Relaxed point defects in HgZn3Te4 (Pmn21)

Each is one defect in a periodic cell, named by the atoms that it adds and removes. Nearby atoms may have rearranged, and its site needn't be the most stable one. Unless it was free, the lattice is the bulk crystal's, which may come from another functional.

Sn in place of one Te atom (Hg12SnTe47Zn36, charge -1, atomic moments summing to 0.6 μB), relaxed in r2SCAN+rVV10:
96
Lattice="8.721 7.551 -7.1916 -8.721 7.551 -7.1916 0 15.1021 7.1916" pbc="T T T"
Te -2.121 12.488 -11.777
Te 2.09 12.54 -11.741
Te -0.067 16.225 -11.524
Zn -0.049 13.728 -10.778
Zn 0.071 21.379 -10.701
Te -6.461 10.133 -8.227
Te -2.305 10.136 -8.159
Te 2.268 10.129 -8.154
Te -2.272 17.686 -8.171
Te 6.463 10.117 -8.149
Te -0.012 13.688 -8.137
Te 2.265 17.659 -8.104
Te 0.028 21.258 -8.093
Te -4.355 13.894 -7.957
Te 4.365 13.88 -7.932
Hg -0.028 8.802 -7.164
Zn -4.405 8.885 -7.182
Zn 4.364 8.866 -7.204
Zn -6.554 12.594 -7.196
Zn 2.187 12.577 -7.187
Zn 6.558 12.576 -7.22
Zn -4.356 16.415 -7.184
Zn 4.361 16.409 -7.184
Zn -2.173 20.12 -7.184
Zn 2.259 20.131 -7.187
Zn -2.193 12.575 -7.141
Hg -0.015 16.333 -7.134
Hg 0.014 23.907 -7.138
Sn -6.796 12.342 -4.697
Te -2.11 4.966 -4.579
Te 2.082 4.999 -4.564
Te 4.328 8.974 -4.572
Te 2.069 12.548 -4.553
Te 6.715 12.524 -4.573
Te -4.322 16.537 -4.562
Te -2.073 20.105 -4.553
Te -4.369 24.031 -4.584
Te -4.435 8.987 -4.547
Te -2.219 12.611 -4.518
Te 4.381 16.485 -4.548
Te 2.102 20.074 -4.548
Te 4.353 24.062 -4.548
Te -0.047 8.814 -4.357
Te 0.009 16.325 -4.327
Te 0.006 23.887 -4.331
Zn -0.038 6.278 -3.653
Hg 4.38 6.348 -3.551
Hg -4.347 6.367 -3.561
Zn -2.239 10.147 -3.634
Zn 2.143 10.098 -3.596
Zn 6.533 10.072 -3.619
Zn -0.065 13.79 -3.612
Hg 4.401 13.829 -3.58
Hg -4.868 13.86 -3.629
Zn 2.194 17.626 -3.594
Zn 6.568 17.631 -3.612
Zn -6.501 17.657 -3.636
Zn -2.161 17.658 -3.601
Zn 0.023 21.36 -3.6
Hg 4.37 21.424 -3.558
Zn -2.2 25.166 -3.599
Zn 2.183 25.202 -3.592
Zn -6.692 10.094 -3.537
Hg -4.369 21.41 -3.54
Te -0.019 6.156 -1.037
Te -2.284 10.127 -0.979
Te 2.261 10.115 -0.963
Te -0.002 13.687 -0.972
Te -6.448 17.689 -0.982
Te -2.289 17.683 -0.97
Te 2.264 17.675 -0.958
Te 6.455 17.676 -0.981
Te -0.004 21.257 -0.963
Te -4.336 13.91 -0.768
Te 4.373 13.876 -0.765
Te -4.376 21.449 -0.735
Te 4.356 21.439 -0.746
Hg -0.026 8.75 0.033
Zn -2.201 12.574 -0.018
Zn 2.19 12.569 -0.025
Hg -0.027 16.319 0.022
Zn -4.376 16.402 0.003
Zn 4.366 16.406 -0.026
Zn -6.547 20.122 0.009
Zn -2.197 20.126 -0.017
Zn 2.181 20.126 0.01
Zn 6.535 20.126 -0.027
Hg 0.049 1.251 0.064
Te -2.088 12.525 2.624
Te 2.082 12.549 2.612
Te 0.031 8.777 2.842
Te -0.022 16.314 2.831
Zn 2.164 17.624 3.54
Zn -0.006 13.793 3.59
Zn -2.185 17.634 3.604
Te -0.003 13.707 6.226
